Relaxed structures from a DFT study of Cl substituting for Co at the coincidence interface of Si-terminated CoSi2(111) with N-terminated WC-type TaN(0001)

They can include metastable forms and reference structures, such as a clean host or a free molecule. Learned potentials proposed many of the starting structures, and made any amorphous part.

A periodic cell (ClCo34N48Si70Ta36), relaxed in r2SCAN with the first 45 atoms held:
189
Lattice="9.3964 3.255 0 -7.5171 6.51 0 -0.7754 0.2275 25.0582" pbc="T T T"
Ta 1.243 6.477 20.294
Ta -1.62 7.061 20.345
Ta -4.402 7.584 20.32
Ta 0.317 9.251 20.282
Ta 0.34 1.654 20.4
Ta -2.516 2.176 20.389
Ta 5.021 3.206 20.403
Ta 2.19 3.766 20.399
Ta -0.641 4.386 20.411
Ta -3.502 4.877 20.402
Ta -6.312 5.417 20.385
Ta 4.037 5.917 20.4
N -1.221 1.073 21.616
N 5.325 4.849 21.649
N 1.466 8.096 21.562
N -2.223 3.815 21.657
N -5.101 4.271 21.656
N -0.349 6.086 21.668
N -5.903 7.038 21.727
N -1.121 8.677 21.718
N 3.455 2.626 21.77
N 0.604 3.313 21.799
N 2.375 5.402 21.755
N -3.159 6.54 21.75
Si 0.085 7.573 22.545
Si -4.241 7.507 22.83
Si 1.646 4.193 22.98
Si -0.588 0.895 23.198
Si -2.207 4.074 23.346
Si 5.314 4.475 23.313
Si 3.679 7.435 23.266
Co -2.213 6.383 23.612
Co -6.064 6.495 23.664
Co 6.92 2.899 23.793
Co 3.489 3.047 23.754
Co 1.75 6.306 23.801
Co -0.223 3.015 23.899
Co -4.011 3.235 24.411
Si -0.274 5.268 24.539
Si -4.089 5.486 24.519
Si 1.522 8.485 24.531
Si -2.158 1.924 24.7
Si 1.625 2.029 24.684
Si 3.479 5.184 24.723
Si -2.314 8.387 24.719
Si -5.222 6.031 0.977
Si -1.391 5.995 0.974
Si 2.331 6.006 1.024
Si 0.402 9.222 1.041
Si 0.462 2.736 1.102
Si 4.195 2.752 1.087
Si 6.046 5.874 1.441
Co -3.303 4.863 1.666
Co 2.315 8.18 1.743
Co 0.446 4.916 1.768
Co -1.42 1.599 1.887
Co 2.338 1.627 1.851
Co 4.141 4.869 1.923
Co -1.47 8.122 1.858
Si 0.447 7.072 2.549
Si 0.463 0.541 2.614
Si -1.407 3.815 2.597
Si 2.273 3.787 2.64
Si -3.331 7.01 2.579
Si 4.162 7.099 2.576
Si 6.062 3.739 2.684
Si -3.32 4.841 4.04
Si 2.287 1.588 4.139
Si 0.429 4.841 4.093
Si -1.465 8.107 4.148
Si 2.32 8.126 4.077
Si -1.474 1.569 4.172
Si 4.159 4.819 4.188
Co 0.455 7.026 4.815
Co 4.209 7.024 4.842
Co 0.403 0.514 4.912
Co -1.454 3.739 4.878
Co 2.276 3.731 4.935
Co -3.356 6.997 4.853
Co 6.031 3.757 4.967
Si -1.439 5.935 5.516
Si -5.242 5.919 5.614
Si 2.323 5.935 5.583
Si 4.155 2.647 5.697
Si 0.408 2.655 5.727
Si 6.059 5.928 5.691
Si 0.415 9.171 5.651
Si -1.461 3.67 7.148
Si -3.423 6.992 7.111
Si 0.471 6.986 7.072
Si 4.183 6.958 7.11
Si 0.361 0.485 7.19
Si 2.299 3.66 7.199
Si 6.015 3.761 7.219
Co -1.444 5.911 7.763
Co -5.302 5.869 7.912
Co 2.353 5.873 7.868
Co 0.368 9.112 7.978
Co 0.388 2.632 8.139
Co 4.128 2.58 8.088
Co 6.045 5.905 8.1
Si -3.35 4.893 8.365
Si 0.452 4.869 8.438
Si -1.499 8.022 8.412
Si 2.25 7.967 8.699
Si 2.233 1.43 8.807
Si -1.495 1.487 8.798
Si 4.165 4.754 8.775
Si -1.389 5.374 9.965
Si 2.337 5.756 10.098
Si -5.406 5.647 10.175
Si 0.561 9.072 10.16
Si 3.833 2.605 10.304
Si 6.038 5.55 10.34
Si 0.358 2.174 10.395
Co -3.354 4.509 10.475
Co 0.529 4.38 10.594
Cl -1.374 7.402 10.944
Co 2.109 7.788 11.103
Co -1.544 1.228 11.186
Co 2.271 1.176 11.172
Co 4.169 4.661 11.174
Si -1.57 3.551 11.604
Si -3.499 6.365 11.618
Si 4.227 6.965 11.637
Si 1.98 3.248 12.122
Si 6.004 3.615 12.109
Si 1.067 5.88 12.138
Si -7.425 6.518 12.264
N -1.186 1.019 13.164
N -2.099 3.78 13.237
N 5.277 4.802 13.195
N -6.018 7.06 13.159
N 1.63 8.221 13.15
N -1.307 8.815 13.245
N 3.283 2.799 13.299
N 0.682 3.259 13.343
N -5.006 4.286 13.258
N 2.377 5.444 13.301
N -0.231 6.025 13.281
N -3.131 6.51 13.255
Ta -2.511 2.168 14.511
Ta -3.432 4.865 14.522
Ta 4.053 5.946 14.548
Ta -1.567 7.09 14.499
Ta -4.426 7.599 14.523
Ta 0.291 9.227 14.544
Ta 0.299 1.655 14.581
Ta 4.923 3.246 14.596
Ta -0.614 4.375 14.566
Ta -6.228 5.416 14.557
Ta 1.254 6.588 14.644
Ta 2.154 3.846 14.691
N -1.274 1.1 16.023
N -2.201 3.794 16.012
N -5.013 4.326 16.02
N 5.307 4.882 16.032
N -0.331 5.987 16.037
N -3.147 6.513 15.993
N -5.965 7.062 16.032
N 1.569 8.177 16.048
N -1.278 8.693 16.017
N 3.41 2.707 16.07
N 0.601 3.269 16.088
N 2.5 5.454 16.084
Ta -1.591 7.057 17.44
Ta -4.402 7.589 17.449
Ta 0.295 9.238 17.44
Ta 0.294 1.636 17.479
Ta -2.523 2.179 17.462
Ta 4.994 3.258 17.476
Ta 2.175 3.801 17.511
Ta -0.653 4.349 17.482
Ta -3.461 4.88 17.456
Ta -6.271 5.429 17.461
Ta 4.066 5.969 17.481
Ta 1.236 6.523 17.469
N -1.258 1.111 18.887
N 3.439 2.707 18.909
N 0.606 3.271 18.929
N -2.215 3.811 18.921
N -5.039 4.334 18.913
N 5.315 4.871 18.919
N 2.497 5.412 18.902
N -0.347 5.979 18.878
N -3.156 6.497 18.881
N -5.974 7.049 18.899
N 1.556 8.146 18.855
N -1.269 8.678 18.871

A periodic cell (ClCo34N48Si70Ta36), relaxed in r2SCAN with the first 45 atoms held:
189
Lattice="9.3964 3.255 0 -7.5171 6.51 0 -0.7754 0.2275 25.0582" pbc="T T T"
Ta 1.243 6.477 20.294
Ta -1.62 7.061 20.345
Ta -4.402 7.584 20.32
Ta 0.317 9.251 20.282
Ta 0.34 1.654 20.4
Ta -2.516 2.176 20.389
Ta 5.021 3.206 20.403
Ta 2.19 3.766 20.399
Ta -0.641 4.386 20.411
Ta -3.502 4.877 20.402
Ta -6.312 5.417 20.385
Ta 4.037 5.917 20.4
N -1.221 1.073 21.616
N 5.325 4.849 21.649
N 1.466 8.096 21.562
N -2.223 3.815 21.657
N -5.101 4.271 21.656
N -0.349 6.086 21.668
N -5.903 7.038 21.727
N -1.121 8.677 21.718
N 3.455 2.626 21.77
N 0.604 3.313 21.799
N 2.375 5.402 21.755
N -3.159 6.54 21.75
Si 0.085 7.573 22.545
Si -4.241 7.507 22.83
Si 1.646 4.193 22.98
Si -0.588 0.895 23.198
Si -2.207 4.074 23.346
Si 5.314 4.475 23.313
Si 3.679 7.435 23.266
Co -2.213 6.383 23.612
Co -6.064 6.495 23.664
Co 6.92 2.899 23.793
Co 3.489 3.047 23.754
Co 1.75 6.306 23.801
Co -0.223 3.015 23.899
Co -4.011 3.235 24.411
Si -0.274 5.268 24.539
Si -4.089 5.486 24.519
Si 1.522 8.485 24.531
Si -2.158 1.924 24.7
Si 1.625 2.029 24.684
Si 3.479 5.184 24.723
Si -2.314 8.387 24.719
Si -5.255 6.015 0.979
Si -1.419 5.979 0.97
Si 2.307 5.994 1.02
Si 0.372 9.204 1.042
Si 0.442 2.725 1.103
Si 4.173 2.735 1.084
Si 6.004 5.856 1.438
Co -3.346 4.841 1.659
Co 2.272 8.16 1.745
Co 0.42 4.908 1.76
Co -1.448 1.589 1.876
Co 2.31 1.611 1.852
Co 4.106 4.848 1.915
Co -1.504 8.093 1.859
Si 0.427 0.519 2.609
Si 6.03 3.714 2.647
Si -1.444 3.81 2.559
Si 2.234 3.771 2.634
Si -3.37 6.98 2.59
Si 0.402 7.047 2.585
Si 4.108 7.072 2.587
Si -3.409 4.803 4.034
Si 2.231 1.553 4.14
Si 0.363 4.833 4.082
Si -1.535 8.029 4.144
Si 2.228 8.081 4.076
Si -1.521 1.522 4.163
Si 4.075 4.792 4.178
Co -1.518 3.731 4.821
Co 0.362 0.448 4.907
Co 2.192 3.717 4.922
Co 5.963 3.687 4.896
Co -3.431 6.928 4.869
Co 0.378 6.98 4.881
Co 4.081 6.99 4.861
Si 5.983 5.895 5.524
Si 4.067 2.588 5.632
Si -1.52 5.889 5.596
Si 0.342 9.127 5.647
Si 0.331 2.617 5.65
Si -5.304 5.862 5.685
Si 2.21 5.878 5.682
Si 5.887 3.578 7.137
Si -1.533 3.695 7.077
Si -3.479 6.904 7.133
Si 4.01 6.918 7.137
Si 0.347 0.369 7.168
Si 2.128 3.65 7.181
Si 0.328 6.94 7.163
Co 5.934 5.791 7.777
Co 3.992 2.501 7.949
Co -1.551 5.87 7.899
Co 0.269 2.545 7.998
Co 0.287 9.106 7.973
Co -5.341 5.791 8.088
Co 2.162 5.814 8.058
Si -1.607 1.5 8.368
Si -3.388 4.691 8.366
Si 4.068 4.669 8.489
Si 0.246 4.736 8.719
Si -1.65 8.032 8.714
Si 2.126 1.45 8.777
Si 2.12 7.977 8.772
Si 5.468 5.974 9.986
Si -1.7 5.951 10.145
Si 0.157 8.933 10.147
Si 3.846 2.505 10.213
Si 0.409 2.608 10.207
Si -5.678 5.873 10.324
Si 1.889 5.914 10.337
Co -3.698 4.839 10.493
Co 3.734 4.746 10.689
Co 0.052 4.622 11.007
Cl 7.171 4.907 10.954
Co -1.684 8.154 11.11
Co 1.924 1.345 11.248
Co 1.866 8.044 11.163
Si -2.006 3.973 11.594
Si -3.544 6.815 11.603
Si 3.941 7.027 11.64
Si 0.012 6.799 11.711
Si 4.91 3.457 12.239
Si 2.121 4.026 12.205
Si -7.475 6.68 12.321
N -1.127 1.06 13.25
N 3.453 2.855 13.249
N -5.04 4.28 13.249
N -0.269 6.078 13.245
N -5.994 7.122 13.171
N 1.591 8.269 13.163
N -1.373 8.764 13.162
N 0.773 3.386 13.261
N -2.167 3.794 13.259
N 5.334 4.802 13.306
N 2.492 5.388 13.335
N -3.197 6.54 13.262
Ta -2.475 2.161 14.519
Ta -0.592 4.39 14.529
Ta -3.448 4.886 14.523
Ta -6.231 5.439 14.543
Ta 1.29 6.558 14.546
Ta -1.598 7.084 14.508
Ta -4.413 7.632 14.54
Ta 0.284 9.244 14.527
Ta 0.341 1.722 14.572
Ta 4.091 5.952 14.574
Ta 5.007 3.261 14.699
Ta 2.224 3.839 14.715
N -1.244 1.109 16.023
N -2.188 3.809 16.004
N -5.007 4.346 16.023
N -0.311 5.995 16.005
N -3.148 6.524 16.002
N -5.955 7.083 16.026
N 1.573 8.166 16.009
N -1.248 8.677 16.042
N 3.444 2.712 16.105
N 0.62 3.297 16.073
N 5.339 4.9 16.074
N 2.517 5.457 16.086
Ta 1.245 6.528 17.446
Ta -1.577 7.056 17.442
Ta 0.315 9.24 17.436
Ta 0.306 1.648 17.475
Ta -2.504 2.191 17.47
Ta 5.014 3.264 17.509
Ta 2.186 3.81 17.519
Ta -0.642 4.359 17.466
Ta -3.453 4.887 17.457
Ta -6.267 5.437 17.451
Ta 4.075 5.98 17.492
Ta -4.394 7.594 17.461
N 1.561 8.145 18.85
N -1.247 1.113 18.886
N 3.446 2.711 18.917
N 0.611 3.277 18.927
N -2.207 3.817 18.92
N -5.037 4.341 18.914
N 5.323 4.879 18.927
N 2.5 5.42 18.902
N -0.337 5.981 18.872
N -3.151 6.5 18.883
N -5.973 7.052 18.898
N -1.256 8.675 18.877

A slab (ClCo34N48Si70Ta36), relaxed in r2SCAN with the first 45 atoms held:
189
Lattice="9.3964 3.255 0 -7.5171 6.51 0 0 0 36.38" pbc="T T F"
Ta 7.834 2.741 13.385
Ta 1.243 6.477 13.397
Ta -1.62 7.061 13.447
Ta -4.402 7.584 13.423
Ta 0.34 1.654 13.502
Ta 5.021 3.206 13.506
Ta 2.19 3.766 13.502
Ta -0.641 4.386 13.514
Ta -3.502 4.877 13.504
Ta 6.88 5.431 13.491
Ta 4.037 5.917 13.502
Ta 3.084 8.672 13.487
N -1.221 1.073 14.719
N 1.466 8.096 14.665
N -2.223 3.815 14.759
N 5.325 4.849 14.752
N -0.349 6.086 14.77
N -5.903 7.038 14.83
N 4.295 7.526 14.759
N -1.121 8.677 14.821
N 3.455 2.626 14.873
N 0.604 3.313 14.901
N 2.375 5.402 14.858
N -3.159 6.54 14.853
Si 0.085 7.573 15.648
Si -4.241 7.507 15.932
Si 1.646 4.193 16.083
Si -0.588 0.895 16.301
Si -2.207 4.074 16.448
Si 5.314 4.475 16.415
Si 3.679 7.435 16.369
Co -2.213 6.383 16.715
Co -6.064 6.495 16.767
Co 6.92 2.899 16.895
Co 3.489 3.047 16.857
Co 1.75 6.306 16.904
Co -0.223 3.015 17.001
Co 5.385 6.49 17.513
Si -0.274 5.268 17.642
Si -4.089 5.486 17.621
Si 1.522 8.485 17.634
Si -2.158 1.924 17.802
Si 5.203 1.877 17.822
Si 1.625 2.029 17.787
Si 3.479 5.184 17.825
N 1.542 0.548 6.513
N 6.242 2.172 6.504
N 3.427 2.716 6.516
N 0.609 3.262 6.521
N -2.211 3.803 6.524
N 8.124 4.349 6.513
N 5.307 4.887 6.523
N 2.492 5.427 6.514
N -0.333 5.969 6.507
N -3.156 6.51 6.512
N 4.364 7.598 6.52
N 1.545 8.142 6.5
Ta 3.112 1.078 7.578
Ta 0.295 1.626 7.587
Ta 7.812 2.709 7.565
Ta 4.995 3.249 7.584
Ta 2.177 3.792 7.588
Ta -0.644 4.336 7.591
Ta -3.465 4.875 7.593
Ta 6.874 5.423 7.594
Ta 4.058 5.961 7.593
Ta 1.237 6.503 7.567
Ta -1.587 7.045 7.571
Ta 3.113 8.674 7.578
N 1.546 0.539 9.144
N 6.243 2.166 9.133
N 3.429 2.708 9.148
N 8.127 4.347 9.145
N 2.493 5.413 9.145
N -0.334 5.957 9.137
N -3.154 6.499 9.143
N 1.551 8.132 9.128
N 0.609 3.253 9.155
N -2.212 3.794 9.158
N 5.308 4.878 9.156
N 4.368 7.585 9.152
Ta 7.815 2.714 10.536
Ta 1.236 6.502 10.54
Ta -1.587 7.046 10.549
Ta 3.113 1.078 10.553
Ta 0.297 1.63 10.57
Ta 4.996 3.251 10.568
Ta 2.177 3.79 10.571
Ta -0.647 4.336 10.576
Ta -3.468 4.873 10.576
Ta 6.873 5.427 10.578
Ta 4.056 5.958 10.578
Ta 3.114 8.674 10.558
N 1.54 0.534 12.001
N -1.255 1.105 11.991
N 6.249 2.165 11.976
N 3.439 2.707 12.006
N 0.612 3.267 12.024
N -2.214 3.808 12.03
N 5.311 4.867 12.024
N 2.49 5.401 11.996
N -0.342 5.971 11.979
N -3.158 6.495 11.992
N 4.35 7.582 12.02
N 1.55 8.13 11.952
Si -2.169 6.251 19.15
Si 7.145 2.966 19.211
Si -5.997 6.286 19.154
Si 1.559 6.268 19.193
Si -0.305 3.004 19.268
Si 3.428 3.011 19.252
Si 5.28 6.144 19.615
Co -4.083 5.129 19.863
Co 1.539 8.435 19.932
Co 1.574 1.893 20.029
Co 5.276 1.872 20.039
Co -0.326 5.184 19.952
Co 3.377 5.136 20.095
Co 7.213 5.123 20.059
Si -0.298 0.809 20.792
Si -2.175 4.088 20.785
Si 1.505 4.06 20.811
Si -4.098 7.282 20.786
Si -0.328 7.334 20.773
Si 3.388 7.359 20.79
Si 5.3 4.008 20.854
Si 1.546 1.893 22.334
Si 5.301 1.881 22.346
Si -4.085 5.146 22.262
Si -0.331 5.163 22.294
Si 1.543 8.415 22.285
Si 3.41 5.149 22.378
Si 7.18 5.137 22.365
Co -0.333 0.801 23.085
Co -2.21 4.068 23.071
Co 1.527 4.064 23.098
Co 5.289 4.055 23.126
Co -4.097 7.295 23.073
Co -0.32 7.324 23.066
Co 3.429 7.345 23.081
Si -2.204 6.232 23.832
Si 1.55 6.242 23.841
Si 5.303 6.241 23.845
Si -0.345 2.974 23.865
Si 3.408 2.962 23.866
Si 7.181 2.974 23.856
Si -5.974 6.237 23.866
Si -0.347 0.806 25.377
Si -2.197 4.052 25.386
Si 1.546 4.069 25.381
Si 5.285 4.052 25.416
Si -4.092 7.308 25.37
Si -0.334 7.319 25.374
Si 3.426 7.341 25.395
Co -2.214 6.231 26.13
Co 1.545 6.237 26.142
Co 5.307 6.236 26.142
Co -0.311 2.962 26.177
Co 3.398 2.952 26.178
Co 7.181 2.975 26.156
Co -5.979 6.263 26.183
Si 5.306 1.885 26.921
Si -4.093 5.139 26.921
Si -0.335 5.148 26.905
Si 3.429 5.143 26.909
Si 7.175 5.153 26.925
Si 1.543 8.396 26.93
Si 1.543 1.891 26.967
Si 7.159 2.964 28.444
Si -2.189 6.212 28.423
Si 5.296 6.229 28.449
Si 1.548 6.266 28.44
Si 3.4 2.947 28.455
Si -0.307 2.974 28.455
Si -5.982 6.279 28.471
Co -2.179 1.936 29.221
Co 5.278 1.899 29.217
Co -0.307 5.117 29.191
Co 3.407 5.08 29.196
Co -4.152 5.157 29.218
Co 1.577 8.425 29.228
Si -0.497 0.73 29.899
Si -2.251 4.114 29.852
Si 1.544 4.127 29.942
Si 5.346 4.091 29.854
Si -3.935 7.22 29.89
Si 3.416 7.224 29.859
Si -0.332 7.301 29.865
Cl 1.54 2.964 31.691
